Relaxed surfaces of ThHf2N3 (P-3m1)

Miller indices refer to the conventional cell with roughly a = 3.3 Å, c = 8.0 Å. A slab's termination, or an adsorbate's site, needn't be the most stable one. Unless it was free, the lattice is the bulk crystal's, which may come from another functional.

A (10-13) slab (24 Hf, 36 N and 12 Th atoms), relaxed in r2SCAN:
72
Lattice="3.2795 0 0 0 24.1156 0 0 0 27.6778" pbc="T T F"
Th 0 0.414 7.804
N 1.64 2.117 8.34
N 0 14.168 8.557
Hf 1.64 15.411 8.734
Hf 0 3.527 8.819
N 1.64 5.073 8.916
N 0 17.066 8.895
N 1.64 8.119 9.226
Hf 1.64 18.642 9.195
N 0 20.087 9.2
Hf 0 6.649 9.257
Th 1.64 22.02 9.656
Th 0 10.016 9.755
N 0 24.037 10.311
N 1.64 11.938 10.386
Hf 0 13.365 10.457
Hf 1.64 1.396 10.55
N 1.64 15.063 10.83
N 0 3.041 10.883
Hf 1.64 4.654 11.214
Hf 0 16.701 11.163
N 1.64 18.184 11.226
N 0 6.148 11.297
Th 0 20.144 11.809
Th 1.64 8.081 11.868
N 0 10.005 12.39
N 1.64 22.068 12.399
Hf 1.64 11.437 12.541
Hf 0 23.523 12.47
N 1.64 0.988 12.848
N 0 13.051 12.811
Hf 0 2.603 13.103
Hf 1.64 14.647 13.1
N 1.64 4.079 13.328
N 0 16.109 13.253
Th 1.64 18.091 13.808
Th 0 6.041 13.87
N 1.64 8.023 14.425
N 0 20.053 14.35
Hf 0 9.485 14.578
Hf 1.64 21.529 14.575
N 0 23.145 14.83
N 1.64 11.081 14.867
Hf 0 12.695 15.136
Hf 1.64 0.609 15.208
N 0 2.064 15.279
N 1.64 14.127 15.287
Th 0 16.051 15.81
Th 1.64 3.988 15.869
N 1.64 17.984 16.381
N 0 5.949 16.452
Hf 1.64 7.431 16.515
Hf 0 19.478 16.463
N 0 9.069 16.848
N 1.64 21.091 16.795
Hf 0 22.736 17.128
Hf 1.64 10.767 17.221
N 0 12.194 17.292
N 1.64 0.095 17.367
Th 1.64 14.116 17.923
Th 0 2.112 18.022
Hf 1.64 17.483 18.421
N 1.64 4.045 18.477
Hf 0 5.49 18.483
N 0 16.014 18.451
N 1.64 7.066 18.783
N 0 19.059 18.762
Hf 0 8.722 18.944
Hf 1.64 20.606 18.859
N 1.64 9.964 19.12
N 0 22.015 19.338
Th 1.64 23.718 19.874

A (10-13) slab (12 Hf, 18 N and 6 Th atoms), relaxed in r2SCAN with the first 14 atoms held:
36
Lattice="3.2795 0 0 1.6397 12.0578 0 0 0 27.0756" pbc="T T F"
Th 3.279 6.037 11.227
N 1.64 7.98 11.829
Hf 3.279 9.444 11.953
N 1.64 11.063 12.232
Hf 1.64 0.624 12.511
N 3.279 2.088 12.635
Th 1.64 4.03 13.237
N 3.279 5.973 13.839
Hf 1.64 7.437 13.963
N 3.279 9.056 14.242
Hf 1.64 10.675 14.52
N 1.64 0.081 14.644
Th 3.279 2.023 15.246
N 1.64 3.966 15.849
N 3.28 0.131 7.958
Hf 1.64 1.373 8.128
N 3.279 3.044 8.286
Hf 1.64 4.626 8.601
N 3.28 6.092 8.598
Th 1.64 8.008 9.162
N 3.28 9.945 9.801
Hf 1.639 11.379 9.858
N 1.64 1.015 10.22
Hf 3.279 2.648 10.548
N 1.64 4.122 10.629
Hf 3.279 5.435 15.923
N 1.64 7.054 16.224
Hf 3.28 8.726 16.518
N 1.639 10.176 16.74
Th 1.639 0.122 17.372
N 3.279 2.051 17.844
Hf 1.64 3.49 17.881
N 3.279 5.074 18.217
Hf 1.64 6.615 18.299
N 3.279 8.035 18.727
Th 1.64 9.732 19.284

A (0001) slab (8 Hf, 12 N and 4 Th atoms), relaxed in r2SCAN:
24
Lattice="3.2795 0 0 0 5.6802 0 0 0 32.684" pbc="T T F"
Th 0 5.467 8.092
N 1.64 0.886 9.54
N 0 3.846 9.661
Hf 0 1.903 10.664
Hf 1.64 4.68 10.832
N 0 0.018 12.081
N 1.64 2.814 12.071
Hf 1.64 0.961 13.406
Hf 0 3.788 13.425
N 0 1.895 14.548
N 1.64 4.737 14.549
Th 0 0 16.344
Th 1.64 2.84 16.34
N 1.64 0.945 18.136
N 0 3.783 18.135
Hf 0 1.879 19.278
Hf 1.64 4.732 19.259
N 0 0.026 20.613
N 1.64 2.822 20.603
Hf 0 3.84 21.852
Hf 1.64 0.937 22.02
N 1.64 4.674 23.023
N 0 1.954 23.144
Th 1.64 3.053 24.592

A (10-14) slab (14 Hf, 21 N and 7 Th atoms), relaxed in r2SCAN with the first 17 atoms held:
42
Lattice="3.2795 0 0 0 14.2076 0 0 0 28.3935" pbc="T T F"
N 0 5.557 12.056
N 1.64 11.504 12.092
Hf 0 12.935 12.422
N 1.64 0.291 12.927
Th 1.64 7.395 12.927
Hf 0 1.854 13.432
N 1.64 3.286 13.761
N 0 9.233 13.798
Hf 1.64 10.664 14.127
Th 0 5.124 14.632
N 0 12.227 14.632
Hf 1.64 13.791 15.137
N 0 1.015 15.467
N 1.64 6.962 15.503
Hf 0 8.393 15.833
Th 1.64 2.853 16.338
N 1.64 9.956 16.338
Th 0 0.364 7.831
N 1.64 1.96 8.618
Hf 0 3.311 9.25
N 1.64 4.823 9.544
Th 1.64 12.094 9.505
Hf 0 6.325 10.113
N 0 13.793 10.305
N 1.64 7.743 10.371
Hf 1.64 1.005 10.748
N 0 2.577 11.248
Th 0 9.572 11.151
Hf 1.64 4.107 11.768
Hf 0 11.534 16.942
N 0 4.652 17.195
N 1.64 12.98 17.177
Hf 1.64 6.093 17.484
N 0 7.635 18.033
Th 0 0.586 18.087
Hf 1.64 9.379 18.721
N 0 10.605 18.749
N 1.64 2.397 18.921
Hf 0 3.857 19.13
N 1.64 5.364 19.65
Hf 0 7.012 20.063
N 1.64 8.188 20.413

A (10-14) slab (14 Hf, 21 N and 7 Th atoms), relaxed in r2SCAN:
42
Lattice="3.2795 0 0 0 14.2076 0 0 0 27.5226" pbc="T T F"
N 0 13.918 8.033
Hf 1.64 0.922 8.358
Th 0 9.998 8.623
N 0 2.538 8.742
Hf 1.64 4.045 9.262
N 0 5.469 9.47
N 1.64 11.525 9.547
Hf 0 12.955 9.862
Th 1.64 7.318 10.19
N 1.64 0.31 10.402
Hf 0 1.849 10.952
N 0 9.248 11.073
N 1.64 3.311 11.216
Hf 1.64 10.64 11.581
Th 0 5.158 12.049
N 0 12.203 12.11
Hf 1.64 13.76 12.602
N 1.64 6.987 12.866
N 0 0.977 12.954
Hf 0 8.406 13.194
Th 1.64 2.853 13.761
N 1.64 9.956 13.761
Hf 0 11.507 14.329
N 0 4.729 14.568
N 1.64 12.926 14.657
Hf 1.64 6.153 14.92
N 0 7.71 15.413
Th 0 0.547 15.474
Hf 1.64 9.273 15.941
N 1.64 2.395 16.307
N 0 10.665 16.449
Hf 0 3.857 16.571
N 1.64 5.395 17.121
Th 1.64 12.595 17.333
Hf 0 6.958 17.66
N 1.64 8.388 17.976
N 0 0.236 18.053
Hf 1.64 1.661 18.261
N 0 3.168 18.78
Th 0 9.915 18.9
Hf 1.64 4.784 19.165
N 0 5.995 19.49
